Relaxed structures: amorphous Sn40Ga26Zn21Al13 oxide

A learned potential made each cell by melting and quenching, and DFT then relaxed it at 0 K.

A cell of the glass, with its volume free (Al5Ga9O59Sn15Zn8), relaxed in r2SCAN+rVV10:
96
Lattice="10.4533 0 0 0 10.4533 0 0 0 10.4533" pbc="T T T"
O 5.14 5.58 0.206
Sn 7.205 5.59 0.307
O 8.974 6.74 0.448
Sn 0.896 6.977 0.5
O 3.185 0.515 0.553
O 2.535 3.05 0.717
Zn 8.162 8.486 0.905
O 8.836 10.261 0.907
O 0.489 5.122 0.957
Al 4.736 7.113 1.251
O 2.812 7.264 1.27
O 9.909 2.755 1.39
Ga 10.181 0.882 1.584
O 6.684 7.333 1.601
O 6.037 0.356 1.656
Ga 3.194 1.577 2.082
O 7.607 4.734 2.189
Sn 1.204 3.934 2.294
O 0.591 8.197 2.264
O 4.548 8.527 2.438
Al 8.797 3.5 2.58
O 4.472 2.745 2.723
Sn 2.575 8.55 2.84
O 5.072 5.834 2.872
O 1.617 2.128 2.992
Sn 6.148 9.459 3.138
O 2.864 0.031 3.332
O 10.435 0.108 3.298
O 8.094 2.108 3.332
Zn 6.16 2.035 3.353
Sn 6.983 6.231 3.412
Al 9.762 8.736 3.442
O 2.436 4.895 3.503
O 8.137 9.643 3.47
O 10.056 4.202 3.577
O 8.79 7.184 3.667
Sn 4.296 4.347 3.987
Ga 8.882 0.766 4.326
O 5.764 0.445 4.432
O 6.252 7.889 4.479
O 2.686 7.699 4.578
Sn 1.702 1.027 4.719
O 6.076 3.626 4.658
O 9.969 8.805 5.247
Zn 2.091 5.994 5.258
O 10.35 1.668 5.424
Zn 10.157 3.747 5.42
O 7.511 5.788 5.39
Zn 4.463 7.668 5.488
O 3.095 2.22 5.59
O 4.141 5.568 5.608
Sn 8.254 7.701 5.659
O 7.997 0.667 5.974
Ga 7.162 4.095 6.073
O 1.743 10.034 6.098
O 1.215 4.54 6.191
O 4.421 9.538 6.308
Sn 6.104 0.152 6.409
O 8.709 3.281 6.638
O 6.965 8.735 6.802
Ga 9.284 1.469 7.085
O 5.51 1.971 7.129
O 1.745 6.986 7.089
Sn 0.549 8.678 7.145
Al 3.759 2.514 7.19
O 9.383 7.414 7.276
Zn 4.776 5.293 7.436
Ga 3.101 10.199 7.351
O 6.373 4.311 7.728
O 4.688 7.198 7.762
O 10.148 10.385 7.839
O 3.448 4.009 8.141
Sn 1.327 4.865 8.128
O 3.025 1.33 8.291
Ga 2.996 7.408 8.487
O 2.353 9.095 8.572
O 5.759 10.241 8.583
O 8.326 1.439 8.748
Sn 6.269 8.226 8.662
Sn 6.761 2.673 8.815
O 0.802 3.033 8.886
O 10.007 5.432 8.862
O 7.296 6.499 8.934
Al 9.112 7.047 9.03
O 8.118 8.816 9.357
O 2.304 6.041 9.529
O 0.152 8.098 9.475
Ga 9.356 10.302 9.536
Ga 1.904 1.75 9.786
O 5.269 2.256 10.048
Zn 9.807 3.802 10.018
O 7.82 3.799 10.131
Zn 4.044 3.989 10.293
O 5.021 8.436 10.299
Sn 5.032 0.155 10.414
O 0.559 0.65 10.402

A cell of the glass, with its volume free (Al5Ga11O62Sn15Zn8), relaxed in r2SCAN+rVV10:
101
Lattice="10.542 0 0 0 10.542 0 0 0 10.542" pbc="T T T"
O 0.81 9.17 0.002
O 4.84 9.853 0.144
O 5.565 5.203 0.279
Zn 7.324 4.244 0.357
O 8.993 8.126 0.732
O 5.644 2.445 0.923
O 0.996 2.304 1.247
Al 9.557 6.273 1.173
O 8.28 2.746 1.3
Zn 4.519 3.958 1.302
O 2.864 5.173 1.432
Ga 9.65 1.288 1.543
O 5.049 7.627 1.64
O 7.982 0.132 1.731
O 2.819 9.79 1.657
Zn 1.139 8.817 1.997
Al 4.528 9.407 1.995
O 10.422 4.74 2.156
O 8.017 5.519 2.172
Sn 6.687 1.489 2.366
Ga 8.829 9.049 2.353
Sn 1.648 3.799 2.548
O 10.238 7.353 2.635
O 4.927 0.547 2.722
Zn 6.531 6.649 2.699
O 10.37 10.181 2.672
Zn 3.665 6.579 2.754
O 3.684 3.191 2.9
Sn 8.833 3.815 3.051
O 9.735 1.978 3.261
O 2.264 7.723 3.333
O 7.512 8.267 3.361
O 7.004 3.01 3.67
O 4.501 8.891 3.787
Al 0.505 0.851 3.941
O 5.075 5.919 3.927
Sn 3.512 1.371 4.024
O 1.626 2.348 4.013
O 2.109 10.455 4.088
O 1.843 5.063 4.157
Sn 0.734 6.69 4.231
Zn 4.523 4.134 4.495
O 6.908 0.497 4.586
Al 2.881 8.87 4.705
O 9.478 4.079 4.946
Ga 5.656 9.745 4.977
Ga 8.02 7.831 5.074
O 4.835 2.32 5.225
O 7.282 6.108 5.283
Ga 6.754 2.157 5.438
O 9.692 6.716 5.533
O 1.287 8.311 5.517
O 0.056 1.167 5.619
O 9.123 9.214 5.605
Zn 0.597 3.075 5.739
O 3.975 10.363 5.752
Al 8.423 4.971 6.006
Sn 5.412 6.563 5.987
O 3.635 7.563 5.964
O 6.398 8.389 5.993
O 7.043 3.757 6.33
Ga 9.277 0.291 6.423
O 4.342 4.843 6.354
O 2.448 2.276 6.803
Sn 10.386 8.197 6.906
O 7.991 1.425 6.996
O 1.047 4.541 6.996
Sn 3.449 0.746 7.503
Sn 2.917 4.08 7.661
O 8.866 5.317 7.658
Ga 6.045 4.053 7.858
Sn 2.96 7.625 7.852
O 10.245 10.056 7.889
O 6.232 5.913 7.952
O 1.053 7.037 8.003
O 2.538 9.577 8.161
O 5.259 0.536 8.314
O 8.99 7.892 8.356
O 4.827 8.148 8.432
O 4.529 3.179 8.467
Sn 10.494 5.001 8.737
O 3.386 5.805 8.739
Sn 8.461 1.749 8.948
O 10.106 2.955 8.902
Ga 7.807 6.552 8.854
O 7.05 3.096 9.203
Ga 6.016 9.527 9.195
O 7.713 10.399 9.331
O 2.571 1.198 9.512
O 1.811 4.008 9.511
Zn 5.26 1.855 9.742
Sn 9.511 9.342 9.733
Ga 1.067 2.268 9.944
O 6.818 7.854 9.874
O 8.652 5.519 10.189
Sn 5.036 7.017 10.195
Sn 2.695 9.793 10.236
O 9.882 0.869 10.257
O 3.029 7.626 10.304
Ga 2.237 5.853 10.358
O 0.43 6.093 10.434

A cell of the glass, with its volume free (Al5Ga9O59Sn15Zn8), relaxed in r2SCAN+rVV10:
96
Lattice="10.6319 0 0 0 10.6319 0 0 0 10.6319" pbc="T T T"
O 7.775 5.277 0.012
Ga 2.75 2.4 0.195
O 8.635 0.968 0.631
O 4.739 9.199 0.646
O 6.445 2.677 0.797
O 3.606 3.922 0.77
Ga 10.493 0.828 0.851
O 0.547 8.037 0.899
O 1.132 2.166 0.984
Zn 7.142 9.345 1.019
Al 1.373 6.478 1.076
Al 4.512 0.215 1.408
Zn 10.432 3.745 1.403
O 6.744 7.539 1.399
Sn 4.706 7.3 1.591
Zn 7.552 5.785 1.775
O 6.265 0.217 1.966
Al 7.59 1.683 2.002
O 2.673 7.343 2.001
O 2.824 10.44 1.988
Sn 5.107 3.498 2.098
O 0.42 5.434 2.131
O 5.47 5.414 2.311
O 8.951 3.008 2.415
O 0.135 10.529 2.445
Sn 1.41 8.974 2.466
O 4.045 1.823 2.62
O 8.348 0.623 3.34
O 6.571 2.765 3.319
O 4.957 7.672 3.552
O 10.596 7.912 3.596
O 7.85 5.717 3.668
Sn 2.637 0.912 3.762
Ga 10.006 0.852 4.067
Sn 8.163 3.728 4.146
Sn 0.435 5.998 4.06
Zn 6.839 10.359 4.068
O 0.966 1.844 4.209
O 2.368 9.464 4.236
O 2.354 5.852 4.325
Ga 6.566 6.958 4.261
O 7.656 8.488 4.374
O 10.04 4.441 4.631
Al 3.866 8.582 4.598
O 5.048 9.885 4.783
Sn 9.412 8.428 5.257
O 9.272 2.153 5.396
O 10.36 10.186 5.471
O 3.455 1.215 5.601
Ga 0.083 3.259 5.908
O 10.472 6.837 5.935
O 6.918 0.774 6.007
O 7.263 3.688 5.951
O 6.065 6.519 5.981
O 3.584 7.611 6.003
O 1.82 3.769 6.097
Sn 3.028 5.621 6.148
O 4.305 3.999 6.254
Sn 5.098 0.31 6.474
Ga 7.988 2.056 6.847
Sn 2.966 2.499 7.089
Sn 6.009 4.702 7.159
Ga 5.069 7.668 7.229
O 8.853 8.805 7.157
O 1.151 1.448 7.465
O 9.959 3.801 7.546
Sn 10.604 10.43 7.532
Ga 0.458 6.931 7.716
O 4.611 9.457 7.672
O 1.909 5.864 7.767
O 4.4 6.013 7.84
O 4.663 1.697 7.868
O 8.976 0.879 8.004
O 7.496 5.742 8.051
O 0.811 8.727 8.164
O 7.365 3.004 8.423
Ga 8.148 7.735 8.489
O 6.305 7.874 8.722
Zn 0.481 2.799 8.829
O 9.707 6.652 8.945
O 2.484 3.193 9.02
O 5.158 4.095 9.096
Sn 8.816 4.595 9.058
O 6.661 0.384 9.454
Sn 3.348 5.133 9.497
Zn 5.375 9.487 9.476
Al 8.466 0.229 9.624
Sn 5.81 2.211 9.572
O 10.515 0.041 9.78
Zn 6.277 6.177 9.886
Zn 10.425 8.645 9.96
O 8.419 9.057 9.966
O 9.97 3.465 10.186
O 1.645 5.616 10.291
O 4.467 6.526 10.417
O 4.175 1.237 10.567

A cell of the glass, with its volume free (Al5Ga11O64Sn16Zn8), relaxed in r2SCAN+rVV10:
104
Lattice="10.9348 0 0 0 10.9348 0 0 0 10.9348" pbc="T T T"
O 0.993 6.228 0.11
Sn 0.225 8.079 0.128
Sn 8.614 10.275 0.131
O 7.739 1.204 0.21
O 10.615 10.076 0.417
O 6.648 5.554 0.584
O 5.21 0.572 0.667
Sn 0.865 0.87 0.683
O 2.047 2.507 0.825
Sn 4.086 9.834 0.83
O 3.757 4.84 1.017
O 9.209 7.702 1.035
Sn 2.879 6.618 1.124
O 2.434 10.75 1.3
O 5.625 3.165 1.495
O 8.371 3.23 1.602
O 4.512 8.007 1.635
O 1.744 8.249 1.557
Al 8.025 1.507 2.145
O 8.48 10.682 2.053
Zn 2.753 3.617 2.237
Ga 5.085 1.467 2.338
Sn 6.927 4.421 2.326
O 0.554 0.814 2.769
O 4.562 10.412 2.816
O 0.901 3.846 3.005
O 10.853 6.634 3.02
O 8.136 5.803 3.139
Sn 9.106 7.594 3.069
O 3.609 2.157 3.242
Ga 5.299 8.722 3.198
Zn 2.534 0.363 3.259
O 6.668 1.314 3.305
O 2.754 5.855 3.295
Zn 1.121 8.274 3.406
O 7.108 8.349 3.409
O 10.351 9.158 3.441
O 9.207 1.71 3.511
Ga 10.9 2.418 3.583
Ga 9.592 10.782 3.584
Ga 0.93 5.441 3.908
O 6.546 4.226 4.341
O 4.275 8.143 4.565
Al 3.322 6.725 4.817
O 8.256 10.406 4.844
Al 6.758 0.581 5.007
O 1.792 7.584 5.035
O 2.773 0.356 5.186
Zn 3.794 2.213 5.199
Sn 7.796 5.689 5.196
O 8.938 7.381 5.2
O 0.236 2.36 5.381
Sn 7.309 8.748 5.468
O 5.789 10.098 5.49
O 8.9 4.029 5.626
O 5.59 1.881 5.665
O 0.561 5.282 5.743
O 6.407 6.99 5.833
Zn 3.824 9.702 5.789
Sn 7.043 3.125 6.12
O 3.926 5.717 6.153
Zn 1.571 1.367 6.337
O 7.863 1.323 6.366
Ga 10.598 3.783 6.375
Zn 0.676 7.138 6.523
O 2.796 2.963 6.674
O 6.921 4.846 7.021
O 10.751 8.772 7.093
Ga 5.617 6.214 7.431
O 2.657 9.457 7.363
O 0.226 0.639 7.55
O 7.64 9.129 7.465
Sn 2.883 4.713 7.618
O 4.83 7.972 7.731
O 1.883 6.478 7.98
Ga 0.999 9.972 7.974
Ga 8.07 0.653 8.069
O 0.092 3.561 8.142
Ga 9.318 8.769 8.178
O 8.966 2.161 8.646
O 4.683 5.024 8.597
O 6.411 0.205 8.844
Al 10.829 1.878 8.844
Sn 3.044 8.025 8.782
O 6.833 6.947 8.962
Sn 6.12 8.979 8.952
O 9.186 10.428 9.086
O 2.215 4.121 9.431
O 9.704 7.579 9.517
O 1.52 1.224 9.604
O 1.351 8.944 9.569
Zn 0.412 4.96 9.69
O 6.695 3.231 9.819
O 4.322 9.512 9.812
O 4.312 2.532 9.922
Ga 5.889 1.486 10.14
Al 2.585 2.559 10.101
O 9.273 4.961 10.214
O 3.685 6.931 10.277
Sn 8.606 3.073 10.463
Sn 5.105 4.397 10.495
Sn 8.11 6.653 10.484
O 10.373 2.052 10.695
O 7.236 8.891 10.653

A cell of the glass, with its volume free (Al5Ga9O59Sn15Zn8), relaxed in r2SCAN+rVV10:
96
Lattice="10.4837 0 0 0 10.4837 0 0 0 10.4837" pbc="T T T"
Sn 3.459 8.494 0.008
O 1.3 4.654 0.068
Zn 5.944 0.941 0.213
O 4.5 2.072 0.246
Sn 8.309 8.6 0.199
Zn 4.509 3.958 0.252
Zn 1.173 2.796 0.468
O 8.449 4.904 0.575
O 4.311 10.039 1.184
O 4.883 7.606 1.275
Sn 6.034 5.951 1.466
O 1.939 8.899 1.518
O 10.12 2.731 1.629
Sn 8.193 3.181 1.643
O 7.491 7.319 1.589
Zn 2.286 5.751 1.739
O 6.271 3.898 1.815
Zn 0.237 8.007 1.788
Zn 3.681 1.313 1.895
O 4.04 4.956 1.916
O 2.316 2.591 2.052
O 9.009 9.201 2.066
O 0.394 6.15 2.198
O 0.433 0.494 2.827
O 7.875 1.537 2.9
Sn 4.437 8.769 2.861
Al 1.639 9.719 3.082
Ga 9.153 0.208 3.305
Sn 0.82 2.42 3.318
Ga 7.842 8.205 3.286
O 8.549 4.111 3.393
O 4.601 2.154 3.507
O 3.162 7.407 3.521
Sn 4.904 4.137 3.648
O 5.997 5.94 3.585
O 3.231 10.262 3.614
O 6.14 9.003 3.825
Sn 10.044 5.426 3.886
O 1.071 4.203 4.036
O 0.568 8.695 4.015
O 8.531 6.79 4.252
Ga 7.912 2.576 4.563
O 8.374 9.605 4.598
Ga 3.716 1.242 4.872
O 1.851 1.556 4.927
O 9.704 1.902 4.887
O 6.481 3.757 5.009
O 3.679 5.034 5.035
Ga 7.286 5.469 5.008
Ga 2.843 6.678 5.154
Al 6.697 9.939 5.329
O 0.932 6.372 5.463
O 6.946 1.233 5.557
O 9.051 4.728 5.669
Sn 0.403 8.365 5.931
O 4.739 10.383 5.885
O 4.131 2.515 6.23
O 2.511 8.313 6.252
Sn 0.546 1.738 6.459
Zn 3.009 4.035 6.597
O 6.711 6.14 6.763
O 6.806 8.921 6.781
O 1.103 3.65 6.893
O 9.459 7.33 6.909
O 0.097 10.063 6.925
Sn 10.349 5.284 7.038
Sn 5.79 1.86 7.093
Al 7.748 7.497 7.257
Sn 3.512 9.694 7.411
O 2.165 0.923 7.582
O 3.664 5.704 7.681
O 6.209 3.587 7.987
Ga 5.44 5.335 7.96
O 7.081 0.617 8.147
O 10.053 1.743 8.29
O 4.572 0.792 8.423
O 0.993 6.069 8.455
O 9.091 4.907 8.569
Al 6.425 9.38 8.581
O 4.742 8.691 8.726
Sn 0.732 0.015 8.921
O 7.508 7.909 8.945
O 2.205 9.134 8.988
Ga 8.512 1.155 9.144
O 3.216 3.707 9.134
Al 2.5 5.396 9.132
Ga 3.261 1.861 9.216
Zn 7.482 4.151 9.395
O 9.461 10.174 9.849
O 5.807 5.344 9.904
O 1.794 1.173 10.168
Sn 10.111 5.631 10.171
O 7.646 2.264 10.348
O 6.789 9.832 10.342
O 2.876 6.601 10.388
O 10.007 7.578 10.444

A cell of the glass, with its volume free (Al5Ga11O64Sn16Zn8), relaxed in r2SCAN+rVV10:
104
Lattice="10.9278 0 0 0 10.9278 0 0 0 10.9278" pbc="T T T"
O 9.31 9.565 0.035
O 5.301 9.97 0.246
Sn 5.908 0.974 0.326
Ga 4.521 7.148 0.263
Ga 9.139 0.493 0.474
Sn 1.711 5.7 0.662
O 1.011 7.571 0.744
Al 7.718 3.459 0.844
O 9.186 6.721 0.794
O 2.058 3.623 1.003
O 6.164 7.421 1.069
Sn 0.049 2.972 1.157
Ga 3.52 10.112 1.209
O 3.94 1.086 1.316
O 9.048 2.434 1.447
O 3.512 8.126 1.442
O 6.447 2.469 1.518
O 7.343 0.022 1.599
Ga 6.384 9.291 1.774
O 7.131 4.728 2.014
Zn 9.59 8.928 1.964
Sn 7.737 6.604 2.113
O 9.977 10.89 2.225
O 4.333 3.826 2.342
O 1.864 10.01 2.268
O 1.087 1.785 2.435
Sn 2.972 2.434 2.589
O 1.845 5.972 2.65
Sn 1.896 8.035 2.747
O 7.82 8.503 2.745
O 10.658 4.149 2.811
Al 0.651 0.166 2.933
O 4.957 9.766 2.896
Zn 8.283 1.081 2.978
Sn 5.987 3.425 3.322
O 10.826 8.237 3.328
Al 1.064 4.845 3.737
O 8.76 6.114 3.782
O 3.186 1.096 4.036
O 7.857 2.954 4.025
O 5.917 1.566 4.279
O 2.314 3.766 4.293
Sn 9.259 4.282 4.46
O 2.793 7.984 4.463
Sn 4.789 10.864 4.474
O 0.752 0.335 4.677
O 8.575 0.411 4.75
Ga 10.117 7.295 4.752
O 0.03 5.563 4.984
O 5.205 4.283 5.072
O 10.433 2.985 5.46
Al 2.281 0.795 5.634
Ga 7.203 1.415 5.768
O 3.386 10.265 5.791
Sn 10.203 1.019 5.934
O 8.614 7.706 5.882
Zn 8.197 9.607 5.924
O 6.334 10.544 5.901
Sn 3.291 4.126 6.046
Al 3.275 8.414 6.063
O 8.02 4.65 6.153
O 0.447 7.76 6.172
O 3.395 2.055 6.403
O 3.322 6.431 6.578
O 9.936 10.08 6.606
Ga 6.176 4.179 6.697
Zn 1.283 6.208 6.742
O 4.949 8.378 6.842
O 1.087 0.972 7.025
O 8.592 1.605 7.026
O 6.193 2.332 7.131
O 1.64 4.424 7.14
Zn 10.743 3.841 7.227
Sn 8.202 6.363 7.26
O 6.264 5.898 7.5
Sn 0.382 9.129 7.599
Ga 5.907 9.79 7.565
O 4.447 4.119 7.736
O 2.392 8.819 7.692
Ga 4.679 6.762 7.812
O 9.853 5.451 8.043
O 7.604 9.448 8.109
Sn 4.399 2.038 8.174
O 4.661 10.842 8.47
O 10.417 2.692 8.689
Zn 8.508 2.266 8.842
O 10.443 8 9.041
Sn 0.915 1.389 9.061
Ga 3.507 9.435 9.103
O 0.335 10.427 9.118
O 8.001 6.988 9.218
O 2.695 2.205 9.337
O 4.438 7.771 9.403
Ga 8.704 8.737 9.419
O 5.219 2.443 9.995
Sn 9.402 5.695 10.025
O 7.77 1.17 10.237
O 8.19 4.093 10.214
O 2.526 9.978 10.506
Zn 0.653 9.113 10.571
Zn 3.709 3.477 10.724
O 0.094 4.741 10.823
O 3.559 5.549 10.819
O 10.898 1.346 10.898
